Relaxed structures from a DFT study of C on N's site next to C on Si's site in Si3N4 (P63/m); on the N site with 3 Si at 1.73 Å

They can include metastable forms, forms that only their symmetry keeps from distorting, and reference structures, such as a clean host or a free molecule. Many lattices were held, and may come from another functional. Learned potentials proposed many of the starting structures, and made any amorphous part.

A supercell with the defect (2 C, 95 N and 71 Si atoms, charge +1), relaxed in r2SCAN:
168
Lattice="0 -13.173 0 11.4082 -6.5865 0 -3.8027 6.5865 11.6245" pbc="T T T"
N 8.66 -15.373 0.711
Si 10.04 -14.325 0.72
N 5.197 -12.989 0.718
N 1.359 -11.185 0.722
N 8.998 -11.198 0.721
Si -0.234 -10.499 0.731
Si 7.403 -10.508 0.714
N -0.002 -8.79 0.732
N 4.82 -8.777 0.727
N 7.595 -8.788 0.715
Si 1.59 -8.134 0.725
Si 9.186 -8.113 0.722
Si 6.213 -7.749 0.723
N 1.387 -6.418 0.718
N 9.014 -6.388 0.733
N 0.94 -2.155 0.723
Si 5.454 -14.708 0.757
N 5.047 -4.584 0.754
C 3.62 -4.005 0.841
Si 2.337 -1.169 0.762
C 3.777 -2.376 1.21
N 2.893 -4.545 2.031
Si 1.404 -5.46 2.135
N 10.376 -17.58 2.199
Si 7.887 -15.873 2.173
N 6.357 -15.091 2.169
N 9.998 -13.385 2.18
N 2.317 -13.333 2.161
Si 5.173 -12.015 2.162
Si 9.826 -11.662 2.177
Si 2.187 -11.611 2.177
N 3.795 -10.978 2.179
N 6.59 -11.017 2.168
Si 4.014 -9.261 2.18
N 2.428 -8.569 2.18
N 10.01 -8.57 2.186
N 6.181 -6.79 2.172
Si 8.982 -5.445 2.19
Si 5.992 -5.065 2.164
N 0.024 -4.409 2.175
N 7.594 -4.404 2.166
Si 0.175 -2.693 2.171
N 3.804 -2.239 3.029
Si 3.614 -4.008 3.511
N 8.658 -15.373 3.641
Si 5.468 -14.669 3.553
Si 10.039 -14.325 3.638
N 5.185 -12.977 3.62
N 1.364 -11.193 3.645
N 8.988 -11.203 3.629
Si 7.397 -10.505 3.622
N 0.01 -8.773 3.646
N 4.818 -8.766 3.635
N 7.596 -8.787 3.625
Si 1.604 -8.106 3.632
Si 9.185 -8.107 3.641
Si 6.218 -7.744 3.628
N 1.445 -6.371 3.611
N 5.201 -4.611 3.634
N 1.014 -2.195 3.618
Si 2.357 -1.132 3.555
Si -0.221 -10.488 3.658
N 9.016 -6.381 3.653
N 2.797 -4.368 4.998
N 6.198 -1.988 5.037
N 2.423 -0.239 5.036
Si 5.184 -12.016 5.081
Si 2.21 -11.661 5.08
N 3.799 -10.984 5.085
N 6.591 -11.008 5.077
Si 4.011 -9.263 5.089
N 2.428 -8.557 5.09
N -1.4 -6.79 5.091
N 6.194 -6.798 5.083
Si 1.386 -5.416 5.054
Si 8.998 -5.429 5.111
Si -1.591 -5.067 5.087
Si 6.028 -5.078 5.088
N 0.002 -4.386 5.077
N 7.61 -4.394 5.088
Si 0.199 -2.672 5.086
Si 7.817 -2.683 5.074
N -1.378 -1.962 5.093
N -1.017 2.189 5.125
N 3.803 -2.195 6.42
N 8.602 -15.329 6.53
N 5.213 -12.964 6.531
N 1.368 -11.233 6.544
N 8.982 -11.207 6.542
Si 7.398 -10.499 6.536
N 4.818 -8.766 6.543
N 7.608 -8.78 6.534
Si 1.596 -8.092 6.539
Si -1.386 -7.739 6.546
Si 6.222 -7.747 6.54
N 1.437 -6.361 6.511
N 5.181 -4.621 6.527
Si 3.604 -3.915 6.49
N 1.014 -2.175 6.533
Si 5.393 -1.509 6.51
Si 2.413 -1.162 6.518
Si -0.206 -10.493 6.591
N 0.003 -8.773 6.575
Si 9.197 -8.094 6.554
N 9.035 -6.364 6.576
Si 5.185 -12.013 7.992
N 3.796 -10.98 8
N 6.587 -10.992 7.992
Si 4.007 -9.263 7.996
N 2.419 -8.556 7.998
N -1.4 -6.797 8.006
N 6.197 -6.793 7.991
Si 1.389 -5.418 7.971
Si -1.593 -5.07 7.999
Si 6.018 -5.069 7.988
N -0.001 -4.389 7.988
N 2.794 -4.397 7.953
N 7.608 -4.386 7.996
Si 0.204 -2.671 7.994
Si 7.804 -2.667 7.986
N -1.375 -1.959 8.004
N 6.212 -1.97 7.969
N 2.394 -0.216 7.977
Si -2.399 1.182 8.034
Si 2.207 1.51 8.002
N -1.01 2.225 8.081
N 4.816 -8.768 9.449
N 7.615 -8.767 9.448
Si 6.22 -7.742 9.446
N 1.425 -6.369 9.426
N 5.187 -4.611 9.44
Si 3.596 -3.916 9.425
N 1.015 -2.182 9.446
N 3.789 -2.195 9.414
Si 5.377 -1.516 9.428
Si 2.409 -1.153 9.443
N 5.199 0.208 9.443
N -2.796 4.422 9.443
Si 7.395 -10.491 9.45
Si 1.602 -8.087 9.455
Si -1.392 -7.738 9.464
N -2.434 -4.635 9.455
Si -2.197 -1.493 9.464
N -2.312 0.252 9.5
N 1.366 1.966 9.459
N 0.007 -8.756 9.572
Si -0.187 2.701 9.57
Si 5.161 -12.022 10.904
N 3.762 -10.99 10.933
N 6.565 -10.994 10.897
Si 4.018 -9.28 10.903
N 2.426 -8.565 10.907
N -1.406 -6.814 10.931
N 6.197 -6.789 10.894
Si 1.384 -5.437 10.888
Si -1.597 -5.075 10.911
Si 6.036 -5.065 10.891
N -0.002 -4.406 10.903
N 2.791 -4.423 10.884
N 7.638 -4.387 10.901
Si 0.21 -2.688 10.899
Si 7.789 -2.668 10.886
N -1.371 -1.986 10.903
N 6.204 -1.979 10.88
N 2.367 -0.201 10.903
Si 2.15 1.527 10.929
Si -2.352 1.197 10.969
N -0.913 2.258 11.142
